Relaxed point defects in Al2CS (P-3m1)

Each is one defect in a periodic cell, named by the atoms that it adds and removes. Nearby atoms may have rearranged, and its site needn't be the most stable one. Unless it was free, the lattice is the bulk crystal's, which may come from another functional.

One interstitial C atom (Al36C19S18, charge +1, atomic moments summing to 0.5 μB), loosely relaxed in r2SCAN+rVV10:
73
Lattice="10.4771 0 0 5.2385 9.0734 0 0 0 11.6947" pbc="T T T"
Al 1.887 0.925 0.797
Al 8.617 0.978 0.817
Al 10.443 4.161 0.842
Al 5.235 1.008 0.876
Al 3.481 4.027 0.88
Al 6.968 4.039 0.882
Al 5.232 7.062 0.873
Al 8.73 7.067 0.875
Al 12.212 7.064 0.892
C 10.592 1.895 0.998
C 3.496 2.015 1.198
C 6.962 2.02 1.201
C 5.217 5.044 1.204
C 12.199 5.027 1.232
C 8.706 5.062 1.215
C 6.978 8.05 1.2
C 10.466 8.067 1.2
C 13.966 8.085 1.221
C 10.021 2.312 2.116
Al 3.477 2.031 3.128
Al 7.023 2.016 3.137
Al 5.236 5.044 3.125
Al 6.962 8.087 3.132
Al 10.465 8.083 3.125
Al 8.743 5.04 3.155
Al 12.213 5.051 3.17
Al 13.976 8.088 3.157
Al 10.382 2.124 3.992
S 5.227 1.03 4.174
S 3.491 4.04 4.206
S 6.992 4.033 4.2
S 5.239 7.06 4.206
S 8.711 7.089 4.185
S 12.222 7.083 4.187
S 1.808 0.989 4.319
S 8.571 0.915 4.467
S 10.48 4.284 4.498
S 3.502 2.02 7.445
S 6.978 8.038 7.446
S 6.973 2.021 7.465
S 10.472 2.007 7.497
S 5.229 5.034 7.457
S 8.72 5.03 7.485
S 12.216 5.035 7.488
S 13.96 8.047 7.469
S 10.477 8.056 7.463
Al 1.788 0.975 8.497
Al 5.235 0.998 8.527
Al 8.694 0.986 8.519
Al 3.492 4.031 8.538
Al 6.964 4.035 8.541
Al 10.469 4.047 8.546
Al 5.231 7.043 8.533
Al 8.733 7.056 8.531
Al 12.215 7.053 8.55
C 1.778 0.985 10.417
C 8.711 0.998 10.446
C 5.24 1.01 10.451
C 3.49 4.037 10.463
C 6.97 4.041 10.465
C 10.471 4.029 10.479
C 5.232 7.054 10.458
C 8.732 7.054 10.455
C 12.223 7.051 10.475
Al 10.488 1.978 10.646
Al 3.511 2.029 10.754
Al 6.956 2.034 10.765
Al 5.224 5.042 10.798
Al 8.694 5.049 10.775
Al 12.234 5.039 10.787
Al 6.977 8.032 10.752
Al 13.965 8.044 10.776
Al 10.473 8.065 10.795

One interstitial C atom (Al36C19S18, charge +3, atomic moments summing to 0.5 μB), loosely relaxed in r2SCAN+rVV10:
73
Lattice="10.4771 0 0 5.2385 9.0734 0 0 0 11.6947" pbc="T T T"
Al 1.886 1.087 0.8
Al 8.585 1.09 0.796
Al 10.479 4.197 0.839
Al 5.239 6.887 0.795
Al 8.865 6.982 0.841
Al 12.124 6.999 0.841
Al 5.239 1.039 0.861
Al 3.52 4.017 0.861
Al 6.961 4.018 0.861
C 3.524 2.034 1.214
C 6.945 2.038 1.214
C 5.239 4.992 1.214
C 8.702 5.025 1.209
C 12.25 5.032 1.207
C 10.483 8.09 1.206
C 10.476 1.566 1.306
C 6.601 8.283 1.308
C 14.331 8.272 1.313
C 15.7 9.059 1.513
Al 10.481 8.097 3.148
Al 3.502 2.021 3.158
Al 6.977 2.023 3.159
Al 5.241 5.03 3.159
Al 8.703 5.026 3.154
Al 12.254 5.029 3.15
Al 10.478 1.92 3.264
Al 6.901 8.113 3.267
Al 14.053 8.113 3.277
S 10.481 4.017 4.14
S 8.72 7.069 4.142
S 5.241 1.013 4.218
S 3.498 4.032 4.219
S 6.985 4.033 4.223
S 12.237 7.066 4.151
S 1.787 1.033 4.306
S 8.693 1.036 4.312
S 5.243 7.009 4.314
S 3.491 2.014 7.443
S 6.984 2.016 7.443
S 5.239 5.036 7.443
S 10.477 2.022 7.493
S 12.207 5.05 7.513
S 8.75 5.05 7.516
S 10.478 8.045 7.513
S 6.99 8.061 7.493
S 13.969 8.063 7.492
Al 1.763 1.017 8.516
Al 5.239 1.017 8.502
Al 8.715 1.02 8.514
Al 3.5 4.027 8.502
Al 6.98 4.028 8.5
Al 5.242 7.034 8.514
Al 10.481 4.019 8.568
Al 8.721 7.066 8.567
Al 12.238 7.065 8.563
C 5.242 1.024 10.438
C 3.507 4.028 10.438
C 6.978 4.029 10.437
C 1.77 1.021 10.459
C 8.714 1.024 10.457
C 10.483 4.012 10.523
C 5.244 7.034 10.457
C 8.715 7.074 10.522
C 12.253 7.074 10.516
Al 3.53 2.037 10.723
Al 6.945 2.04 10.72
Al 5.24 4.991 10.719
Al 6.95 8.085 10.748
Al 14.007 8.085 10.735
Al 10.478 1.974 10.752
Al 8.688 5.016 10.753
Al 12.27 5.02 10.756
Al 10.482 8.114 10.757

One interstitial C atom (Al36C19S18, charge -1, atomic moments summing to 0.6 μB), loosely relaxed in r2SCAN+rVV10:
73
Lattice="10.4771 0 0 5.2385 9.0734 0 0 0 11.6947" pbc="T T T"
Al 1.72 0.992 0.864
Al 5.209 0.999 0.877
Al 8.708 0.999 0.879
Al 3.469 4.01 0.88
Al 6.957 4.018 0.882
Al 10.443 4.006 0.876
Al 5.217 7.043 0.877
Al 8.694 7.041 0.872
Al 12.194 7.04 0.888
C 6.951 8.031 1.143
C 3.472 2.003 1.154
C 6.957 2.001 1.201
C 10.435 2.001 1.158
C 5.21 5.022 1.205
C 8.698 5.021 1.199
C 12.189 5.019 1.207
C 10.444 8.045 1.205
C 13.937 8.045 1.207
Al 3.356 1.892 3.078
Al 10.551 1.935 3.087
Al 6.969 1.995 3.12
Al 5.216 5.027 3.126
Al 8.717 5.027 3.121
Al 12.201 5.007 3.129
Al 10.451 8.053 3.127
Al 13.961 8.057 3.128
Al 6.987 8.177 3.062
C 1.688 0.977 3.624
S 5.21 1.002 4.161
S 8.732 1.001 4.18
S 3.471 3.971 4.151
S 6.968 4.017 4.192
S 10.461 3.987 4.175
S 12.211 7.038 4.192
S 5.252 7.067 4.162
S 8.694 7.055 4.163
S 2.069 1.021 5.306
S 6.954 2.005 7.472
S 10.408 2.018 7.514
S 5.206 5.035 7.468
S 8.696 5.031 7.466
S 12.191 5.027 7.47
S 6.943 8.03 7.518
S 10.445 8.057 7.466
S 13.93 8.053 7.471
S 3.502 2.038 7.578
Al 1.704 1.006 8.544
Al 6.952 4.024 8.547
Al 8.709 7.04 8.55
Al 5.234 0.987 8.569
Al 8.688 0.995 8.562
Al 10.44 4.029 8.554
Al 3.466 4.056 8.573
Al 5.192 7.039 8.557
Al 12.186 7.043 8.55
C 1.718 0.999 10.451
C 5.226 0.988 10.474
C 8.695 0.988 10.471
C 3.466 4.038 10.477
C 6.957 4.022 10.464
C 10.451 4.031 10.465
C 5.199 7.041 10.465
C 8.714 7.042 10.46
C 12.195 7.043 10.469
Al 3.466 2.004 10.78
Al 6.957 1.999 10.809
Al 10.443 2.002 10.791
Al 5.207 5.029 10.81
Al 8.703 5.027 10.801
Al 12.192 5.027 10.81
Al 6.953 8.048 10.782
Al 10.45 8.047 10.808
Al 13.934 8.047 10.808

One interstitial C atom (Al36C19S18, charge -3, atomic moments summing to 0.6 μB), loosely relaxed in r2SCAN+rVV10:
73
Lattice="10.4771 0 0 5.2385 9.0734 0 0 0 11.6947" pbc="T T T"
Al 1.617 0.933 0.943
Al 5.258 1.006 0.921
Al 7.007 4.046 0.928
Al 3.501 4.051 0.922
Al 10.494 4.13 0.877
Al 8.827 7.022 0.877
Al 12.144 7.01 0.892
Al 8.909 0.933 0.95
Al 5.266 7.253 0.951
C 10.533 2.26 1.133
C 7.231 7.995 1.134
C 3.492 2.015 1.218
C 7.031 2.001 1.24
C 8.75 5.05 1.189
C 5.249 5.09 1.242
C 12.226 5.052 1.196
C 13.76 7.951 1.154
C 10.491 8.06 1.196
C 15.536 8.96 2.083
Al 10.402 1.693 3.011
Al 6.677 8.155 3.015
Al 3.435 1.982 3.127
Al 8.746 5.047 3.126
Al 12.184 5.021 3.125
Al 10.443 8.04 3.124
Al 14.101 8.139 3.144
Al 7.015 1.987 3.16
Al 5.229 5.083 3.162
S 10.457 3.95 4.118
S 8.653 7.078 4.119
S 5.212 0.998 4.173
S 3.471 4.014 4.175
S 6.983 4.031 4.18
S 12.213 7.05 4.159
S 1.771 1.021 4.289
S 8.603 1.05 4.42
S 5.212 6.924 4.425
S 8.714 5.027 7.425
S 12.259 5.032 7.433
S 10.492 8.095 7.432
S 3.511 2.025 7.497
S 6.995 2.021 7.516
S 10.486 2.014 7.465
S 5.251 5.044 7.518
S 6.99 8.069 7.465
S 13.985 8.071 7.484
Al 10.486 4.055 8.507
Al 8.759 7.049 8.506
Al 12.22 7.052 8.521
Al 1.749 1.008 8.57
Al 5.252 1.018 8.591
Al 8.761 1.007 8.593
Al 3.51 4.036 8.592
Al 6.992 4.035 8.597
Al 5.255 7.082 8.595
C 10.493 4.089 10.405
C 8.788 7.042 10.404
C 12.206 7.046 10.423
C 1.753 1.013 10.469
C 5.262 1.023 10.498
C 8.776 1.006 10.497
C 3.517 4.046 10.499
C 6.997 4.041 10.505
C 5.259 7.1 10.5
Al 10.505 2.085 10.837
Al 8.744 5.047 10.792
Al 12.239 5.046 10.794
Al 13.931 8.043 10.846
Al 7.061 8.055 10.837
Al 10.491 8.075 10.794
Al 3.474 2.004 10.873
Al 7.04 2 10.882
Al 5.253 5.098 10.883

S in place of one C atom (Al36C17S19, charge +2), loosely relaxed in r2SCAN+rVV10:
72
Lattice="10.4771 0 0 5.2385 9.0734 0 0 0 11.6947" pbc="T T T"
Al 1.949 0.885 0.816
Al 8.53 0.89 0.816
Al 10.474 4.268 0.817
Al 5.24 1.001 0.873
Al 3.497 4.034 0.878
Al 6.976 4.036 0.878
Al 5.239 7.044 0.878
Al 8.738 7.06 0.873
Al 12.219 7.06 0.872
C 3.508 2.015 1.213
C 6.963 2.018 1.213
C 5.232 5.034 1.208
C 8.71 5.053 1.216
C 12.233 5.052 1.214
C 6.987 8.037 1.216
C 13.963 8.04 1.213
C 10.474 8.061 1.201
S 10.478 2.014 1.503
Al 3.508 2.023 3.147
Al 6.974 2.026 3.147
Al 5.237 5.038 3.133
Al 12.237 5.049 3.148
Al 6.983 8.043 3.15
Al 13.973 8.05 3.147
Al 10.478 8.066 3.128
Al 8.714 5.048 3.15
Al 10.483 2.021 3.805
S 5.243 1.007 4.202
S 3.492 4.032 4.21
S 6.984 4.033 4.213
S 5.238 7.055 4.213
S 8.736 7.059 4.206
S 12.224 7.061 4.202
S 1.851 0.946 4.345
S 8.639 0.954 4.344
S 10.476 4.154 4.35
S 3.494 2.015 7.467
S 6.98 2.017 7.468
S 5.236 5.036 7.451
S 8.725 5.043 7.468
S 12.225 5.041 7.468
S 6.983 8.056 7.467
S 10.477 8.063 7.456
S 13.97 8.058 7.467
S 10.477 2.015 7.586
Al 1.803 0.971 8.536
Al 5.239 0.999 8.528
Al 8.676 0.974 8.536
Al 3.502 4.036 8.529
Al 6.973 4.038 8.529
Al 10.476 4.099 8.536
Al 5.238 7.04 8.529
Al 8.739 7.062 8.527
Al 12.217 7.061 8.527
C 1.755 1.005 10.479
C 5.244 1.013 10.455
C 8.733 1.008 10.479
Al 10.479 2.017 10.51
C 3.503 4.039 10.458
C 6.978 4.041 10.458
C 10.479 4.042 10.481
C 5.243 7.045 10.458
C 8.735 7.059 10.455
C 12.229 7.059 10.455
Al 3.523 2.045 10.761
Al 6.955 2.047 10.76
Al 5.236 5.037 10.793
Al 8.686 5.053 10.759
Al 12.265 5.052 10.761
Al 6.973 8.018 10.758
Al 13.983 8.02 10.759
Al 10.479 8.065 10.785

S in place of one Al atom (Al35C18S19, charge +1), loosely relaxed in r2SCAN+rVV10:
72
Lattice="10.4771 0 0 5.2385 9.0734 0 0 0 11.6947" pbc="T T T"
Al 1.865 0.946 0.847
Al 10.484 4.163 0.843
Al 8.627 0.947 0.864
Al 5.244 0.997 0.891
Al 3.508 4.038 0.89
Al 6.981 4.034 0.9
Al 5.24 7.052 0.903
Al 8.74 7.059 0.895
Al 12.22 7.062 0.894
C 3.501 2.022 1.215
C 6.977 2.018 1.229
C 5.241 5.04 1.223
C 8.727 5.035 1.222
C 12.235 5.037 1.215
C 6.983 8.059 1.225
C 10.475 8.059 1.226
C 13.969 8.056 1.233
C 10.497 2.028 1.263
S 10.463 1.995 2.891
Al 3.509 2.02 3.147
Al 12.235 5.037 3.146
Al 6.962 1.989 3.171
Al 5.246 5.047 3.151
Al 8.729 5.03 3.156
Al 6.987 8.065 3.16
Al 10.471 8.057 3.158
Al 13.934 8.064 3.174
S 1.832 0.995 4.239
S 5.21 0.994 4.23
S 3.504 4.036 4.209
S 6.986 4.023 4.212
S 10.5 4.068 4.227
S 8.725 7.041 4.22
S 12.2 7.024 4.228
S 5.233 7.067 4.213
S 8.538 0.908 4.326
S 3.495 2.013 7.491
S 6.992 2.013 7.496
S 10.48 2.013 7.523
S 5.244 5.042 7.473
S 8.736 5.039 7.489
S 12.224 5.04 7.488
S 6.988 8.066 7.489
S 10.48 8.064 7.481
S 13.974 8.069 7.497
Al 3.506 4.038 8.547
Al 1.766 0.999 8.554
Al 5.245 1.002 8.553
Al 8.724 1.002 8.565
Al 6.982 4.035 8.551
Al 10.481 4.05 8.552
Al 5.243 7.051 8.554
Al 8.74 7.059 8.552
Al 12.224 7.062 8.553
C 1.757 1.012 10.493
C 5.249 1.01 10.478
C 8.747 1.017 10.506
C 3.51 4.042 10.472
C 6.987 4.039 10.476
C 10.486 4.039 10.49
C 5.246 7.057 10.479
C 8.738 7.06 10.479
C 12.232 7.063 10.479
Al 10.491 2.023 10.69
Al 3.52 2.039 10.795
Al 6.97 2.037 10.803
Al 5.247 5.045 10.81
Al 8.707 5.047 10.796
Al 12.258 5.05 10.793
Al 6.981 8.038 10.8
Al 13.982 8.04 10.806
Al 10.48 8.064 10.807

S in place of one Al atom (Al35C18S19, charge +2, atomic moments summing to 0.5 μB), loosely relaxed in r2SCAN+rVV10:
72
Lattice="10.4771 0 0 5.2385 9.0734 0 0 0 11.6947" pbc="T T T"
Al 8.636 0.954 0.819
Al 5.236 0.992 0.904
Al 6.974 4.021 0.907
Al 3.532 4.055 0.928
Al 5.224 7.054 0.907
Al 8.74 7.064 0.895
Al 12.208 7.064 0.904
Al 1.858 0.971 0.969
C 10.497 2.028 1.019
Al 10.5 4.148 0.975
C 3.516 2.036 1.239
C 6.961 2.015 1.216
C 8.727 5.041 1.211
C 5.256 5.05 1.241
C 12.252 5.051 1.238
C 13.958 8.044 1.216
C 6.984 8.061 1.211
C 10.469 8.06 1.231
Al 10.487 2.021 3.006
Al 6.972 2.025 3.139
Al 8.708 5.057 3.145
Al 6.987 8.039 3.145
Al 13.97 8.051 3.138
Al 3.539 2.045 3.168
Al 5.256 5.051 3.171
Al 12.272 5.068 3.167
Al 10.481 8.069 3.16
S 1.725 1.033 4.104
S 8.781 1.038 4.11
S 10.488 4.003 4.102
S 5.253 1.008 4.239
S 3.512 4.045 4.247
S 7 4.032 4.225
S 5.245 7.071 4.225
S 8.732 7.059 4.223
S 12.23 7.072 4.239
S 3.471 2.022 7.49
S 6.948 2.015 7.459
S 10.426 1.984 7.517
S 5.245 5.043 7.477
S 8.743 5.03 7.515
S 12.218 5.017 7.491
S 13.95 8.031 7.459
S 6.984 8.078 7.515
S 10.465 8.057 7.479
Al 1.727 1.033 8.52
Al 5.217 0.998 8.543
Al 8.654 0.962 8.528
Al 6.977 4.019 8.545
Al 10.49 4 8.518
Al 12.204 7.043 8.543
Al 5.224 7.055 8.545
Al 3.512 4.043 8.555
Al 8.734 7.058 8.554
C 8.505 0.879 10.449
C 5.188 0.997 10.474
C 1.704 1.167 10.511
C 10.592 3.911 10.512
C 6.985 4.03 10.476
C 3.537 4.059 10.487
C 12.188 7.02 10.475
C 5.236 7.061 10.476
C 8.724 7.054 10.483
Al 6.9 2.039 10.804
Al 3.536 2.09 10.841
Al 8.679 5.022 10.833
Al 12.31 5.041 10.843
Al 5.262 5.055 10.817
Al 6.943 8.032 10.832
Al 13.949 7.98 10.804
Al 10.468 8.061 10.811
S 10.662 2.128 10.916

C in place of one Al atom (Al35C19S18, charge +1), loosely relaxed in r2SCAN+rVV10:
72
Lattice="10.4771 0 0 5.2385 9.0734 0 0 0 11.6947" pbc="T T T"
Al 1.831 0.951 0.873
Al 5.257 0.996 0.9
Al 3.506 4.037 0.876
Al 6.973 4.029 0.9
Al 10.473 4.129 0.871
Al 5.232 7.045 0.902
Al 8.736 7.056 0.887
Al 12.225 7.074 0.901
Al 8.695 0.984 0.963
C 3.513 2.017 1.204
C 5.234 5.035 1.233
C 8.714 5.042 1.202
C 12.237 5.052 1.202
C 6.982 8.043 1.204
C 10.472 8.058 1.228
C 6.996 2.02 1.26
C 13.981 8.066 1.26
C 10.626 2.098 1.465
C 10.865 2.238 2.808
Al 3.483 2.048 3.115
Al 8.677 4.975 3.109
Al 12.247 5.015 3.114
Al 6.905 8.048 3.11
Al 6.978 1.95 3.212
Al 5.238 5.041 3.16
Al 10.439 8.041 3.152
Al 13.911 8.089 3.211
S 1.44 1.211 3.925
S 10.498 3.662 3.925
S 5.114 0.975 4.234
S 3.484 4.026 4.229
S 6.97 4.012 4.236
S 8.675 7.021 4.199
S 12.135 6.964 4.235
S 5.215 7.056 4.24
S 8.593 0.924 4.29
S 3.501 2.01 7.495
S 7.005 2.009 7.51
S 10.489 2.02 7.545
S 5.246 5.041 7.479
S 8.741 5.036 7.49
S 12.226 5.047 7.49
S 6.989 8.069 7.493
S 10.488 8.066 7.484
S 13.977 8.081 7.511
Al 1.775 0.999 8.571
Al 5.259 1.004 8.566
Al 8.737 1.008 8.601
Al 3.504 4.037 8.551
Al 6.984 4.028 8.562
Al 10.487 4.059 8.569
Al 5.237 7.052 8.564
Al 8.747 7.061 8.552
Al 12.234 7.07 8.566
C 1.76 1.013 10.508
C 5.266 1.01 10.49
C 3.509 4.04 10.473
C 6.988 4.033 10.486
C 10.491 4.038 10.506
C 5.242 7.056 10.488
C 8.742 7.061 10.475
C 12.241 7.076 10.49
C 8.781 1.036 10.556
Al 10.514 2.035 10.688
Al 3.528 2.031 10.805
Al 6.996 2.027 10.837
Al 5.246 5.041 10.809
Al 8.707 5.047 10.8
Al 12.256 5.059 10.804
Al 6.98 8.036 10.802
Al 10.484 8.065 10.812
Al 13.987 8.065 10.837

Al in place of one S atom (Al37C18S17, charge +1), loosely relaxed in r2SCAN+rVV10:
72
Lattice="10.4771 0 0 5.2385 9.0734 0 0 0 11.6947" pbc="T T T"
Al 1.751 0.998 0.905
Al 5.233 1.001 0.892
Al 8.713 0.998 0.903
Al 3.49 4.033 0.891
Al 6.974 4.032 0.894
Al 10.471 4.044 0.904
Al 5.231 7.05 0.892
Al 8.728 7.056 0.89
Al 12.215 7.056 0.893
C 3.49 2.013 1.227
C 6.968 2.012 1.234
C 10.467 2.01 1.19
C 5.229 5.035 1.235
C 8.715 5.039 1.235
C 12.221 5.04 1.233
C 6.976 8.049 1.229
C 10.467 8.058 1.222
C 13.959 8.051 1.235
Al 3.536 2.04 3.136
Al 6.952 2.038 3.146
Al 10.474 2.013 3.052
Al 8.691 5.056 3.147
Al 12.263 5.057 3.144
Al 6.983 8.01 3.138
Al 13.974 8.023 3.147
Al 10.476 8.063 3.142
Al 5.237 5.04 3.154
S 1.753 1.003 4.159
S 5.241 1.003 4.237
S 8.746 1.015 4.188
S 3.498 4.03 4.245
S 6.981 4.033 4.246
S 10.481 4.014 4.186
S 5.243 7.053 4.248
S 8.736 7.056 4.241
S 12.221 7.059 4.238
Al 10.593 1.964 6
S 3.404 2.013 7.502
S 7.053 2.016 7.496
S 5.229 5.042 7.487
S 8.766 4.977 7.51
S 12.167 4.971 7.503
S 6.944 8.137 7.514
S 10.468 8.061 7.458
S 13.998 8.142 7.506
Al 5.237 0.992 8.551
Al 1.61 1.085 8.648
Al 3.482 4.036 8.568
Al 6.979 4.034 8.569
Al 5.229 7.06 8.569
Al 8.733 7.057 8.55
Al 12.207 7.063 8.551
Al 8.854 1.097 8.651
Al 10.462 3.872 8.653
C 1.755 1.002 10.539
C 5.236 1.01 10.472
C 8.713 1.001 10.544
C 3.49 4.035 10.487
C 6.98 4.034 10.489
C 10.474 4.052 10.544
C 5.234 7.057 10.49
C 8.726 7.056 10.474
C 12.221 7.058 10.474
Al 3.493 2.017 10.815
Al 6.972 2.016 10.817
Al 10.468 2.016 10.823
Al 5.232 5.039 10.814
Al 8.719 5.042 10.816
Al 12.22 5.043 10.814
Al 6.979 8.055 10.815
Al 10.47 8.061 10.806
Al 13.961 8.058 10.814

Al in place of one S atom (Al37C18S17, charge +3), relaxed in r2SCAN+rVV10:
72
Lattice="10.4771 0 0 5.2385 9.0734 0 0 0 11.6947" pbc="T T T"
Al 1.757 1.001 0.9
Al 5.241 0.995 0.922
Al 8.724 1.003 0.9
Al 3.494 4.033 0.925
Al 6.984 4.033 0.924
Al 10.478 4.041 0.905
Al 5.241 7.053 0.922
Al 8.745 7.062 0.92
Al 12.215 7.063 0.92
C 10.476 2.011 1.163
C 10.476 8.062 1.239
C 3.483 2.006 1.256
C 6.99 2.006 1.256
C 5.235 5.035 1.257
C 8.738 5.034 1.259
C 12.21 5.034 1.259
C 6.985 8.068 1.255
C 13.967 8.07 1.253
Al 10.479 2.012 3.031
Al 3.531 2.053 3.178
Al 6.947 2.056 3.177
Al 5.238 5.041 3.178
Al 8.681 5.058 3.181
Al 12.274 5.057 3.181
Al 6.976 8.012 3.179
Al 13.985 8.013 3.177
Al 10.48 8.067 3.161
S 1.684 1.045 4.28
S 5.242 1.006 4.257
S 8.794 1.047 4.274
S 3.5 4.038 4.276
S 6.98 4.041 4.276
S 10.478 3.951 4.286
S 5.242 7.05 4.275
S 8.74 7.062 4.262
S 12.223 7.062 4.258
Al 10.467 2.024 5.964
S 3.472 2.03 7.451
S 7.002 2.033 7.451
S 5.239 5.038 7.5
S 8.727 5.024 7.462
S 12.23 5.018 7.452
S 6.968 8.071 7.462
S 10.479 8.062 7.478
S 13.996 8.069 7.452
Al 1.91 0.913 8.605
Al 8.587 0.923 8.594
Al 5.242 0.996 8.563
Al 3.503 4.037 8.588
Al 6.977 4.039 8.588
Al 10.479 4.217 8.602
Al 5.243 7.044 8.588
Al 8.741 7.062 8.564
Al 12.218 7.063 8.564
C 1.758 1.006 10.478
C 5.244 1.017 10.487
C 8.733 1.008 10.474
C 3.498 4.035 10.507
C 6.989 4.036 10.507
C 10.482 4.04 10.479
C 5.245 7.055 10.507
C 8.733 7.056 10.489
C 12.235 7.056 10.488
Al 3.512 2.032 10.835
Al 6.971 2.032 10.832
Al 10.479 2.016 10.781
Al 5.24 5.039 10.84
Al 8.709 5.047 10.833
Al 12.247 5.045 10.835
Al 6.981 8.038 10.834
Al 13.979 8.041 10.832
Al 10.479 8.064 10.826

Al in place of one S atom (Al37C18S17, charge -1), relaxed in r2SCAN+rVV10:
72
Lattice="10.4771 0 0 5.2385 9.0734 0 0 0 11.6947" pbc="T T T"
Al 1.747 0.995 0.886
Al 5.243 1.02 0.87
Al 8.743 1.013 0.892
Al 3.479 4.025 0.863
Al 6.975 4.03 0.873
Al 10.47 4.046 0.889
Al 5.231 7.044 0.876
Al 8.736 7.061 0.886
Al 12.233 7.061 0.875
C 3.492 2.01 1.207
C 6.981 2.017 1.222
C 10.485 2.023 1.234
C 5.223 5.027 1.214
C 8.71 5.044 1.224
C 12.222 5.047 1.214
C 6.976 8.042 1.224
C 10.48 8.07 1.221
C 13.972 8.058 1.229
Al 3.513 2.019 3.116
Al 6.983 2.028 3.134
Al 10.493 2.027 3.131
Al 5.236 5.037 3.13
Al 8.717 5.055 3.133
Al 12.239 5.06 3.123
Al 6.989 8.046 3.132
Al 10.488 8.074 3.136
Al 13.98 8.059 3.14
S 1.774 0.998 4.178
S 5.249 1.016 4.219
S 8.741 1.017 4.208
S 3.493 4.031 4.211
S 6.985 4.04 4.221
S 10.484 4.062 4.184
S 5.246 7.052 4.223
S 8.742 7.065 4.218
S 12.233 7.066 4.222
Al 10.595 2.099 6.633
S 3.366 1.964 7.546
S 7.08 1.994 7.53
S 5.175 4.984 7.493
S 12.137 5.004 7.547
S 8.668 5.102 7.496
S 6.999 7.96 7.494
S 10.471 8.066 7.486
S 13.985 8.115 7.531
Al 5.245 1.008 8.541
Al 6.978 4.031 8.542
Al 5.228 7.028 8.542
Al 1.457 0.887 8.577
Al 9.084 1.158 8.638
Al 10.281 3.866 8.574
Al 3.42 3.998 8.558
Al 8.732 7.057 8.582
Al 12.226 7.068 8.553
C 1.753 0.985 10.512
C 5.249 1.014 10.469
C 8.743 1.012 10.54
C 3.477 4.027 10.479
C 6.983 4.035 10.474
C 10.466 4.061 10.518
C 5.238 7.049 10.475
C 8.741 7.065 10.5
C 12.229 7.071 10.48
Al 3.476 1.995 10.773
Al 7.004 2.007 10.785
Al 10.494 2.033 10.812
Al 5.224 5.028 10.788
Al 8.726 5.048 10.812
Al 12.198 5.046 10.782
Al 6.984 8.053 10.814
Al 10.482 8.07 10.803
Al 13.973 8.081 10.793

Al in place of one S atom (Al37C18S17, charge -3), loosely relaxed in r2SCAN+rVV10:
72
Lattice="10.4771 0 0 5.2385 9.0734 0 0 0 11.6947" pbc="T T T"
Al 1.737 1.01 0.863
Al 5.233 1.012 0.869
Al 8.731 1.008 0.864
Al 3.491 4.031 0.854
Al 6.982 4.029 0.854
Al 10.474 4.021 0.864
Al 8.717 7.047 0.867
Al 12.227 7.048 0.87
Al 5.234 7.056 0.854
C 3.491 2.02 1.219
C 6.969 2.017 1.219
C 10.468 2.008 1.245
C 5.232 5.035 1.206
C 8.713 5.033 1.221
C 12.227 5.033 1.221
C 6.972 8.049 1.221
C 13.965 8.048 1.221
C 10.467 8.056 1.23
Al 3.496 2.016 3.122
Al 6.978 2.013 3.123
Al 10.475 2.015 3.149
Al 5.238 5.04 3.118
Al 8.729 5.041 3.126
Al 12.223 5.043 3.125
Al 6.985 8.061 3.124
Al 10.472 8.06 3.138
Al 13.964 8.062 3.125
S 1.768 0.997 4.2
S 5.238 1.006 4.218
S 8.711 0.998 4.204
S 3.497 4.034 4.217
S 6.981 4.032 4.217
S 10.479 4.054 4.206
S 5.238 7.054 4.218
S 8.728 7.055 4.225
S 12.223 7.057 4.221
Al 10.468 2.003 6.784
S 5.242 5.047 7.531
S 10.468 8.057 7.532
S 3.515 1.986 7.556
S 6.958 1.98 7.563
S 8.752 5.055 7.565
S 12.208 5.074 7.555
S 7.01 8.08 7.568
S 13.927 8.068 7.57
Al 1.459 1.185 8.54
Al 9.004 1.171 8.544
Al 10.482 3.687 8.54
Al 3.459 4.015 8.532
Al 7.025 4.009 8.536
Al 5.238 7.108 8.538
Al 5.232 1.013 8.575
Al 8.708 7.042 8.57
Al 12.227 7.045 8.575
C 1.762 1.003 10.521
C 5.238 1 10.502
C 8.714 0.999 10.522
C 3.492 4.033 10.473
C 6.989 4.03 10.476
C 10.479 4.048 10.521
C 5.238 7.065 10.477
C 8.734 7.058 10.501
C 12.216 7.06 10.503
Al 10.472 2.012 10.736
Al 3.473 1.998 10.772
Al 6.996 1.994 10.773
Al 5.238 5.04 10.76
Al 8.753 5.03 10.769
Al 12.197 5.031 10.772
Al 6.989 8.088 10.769
Al 10.47 8.059 10.804
Al 13.957 8.085 10.771
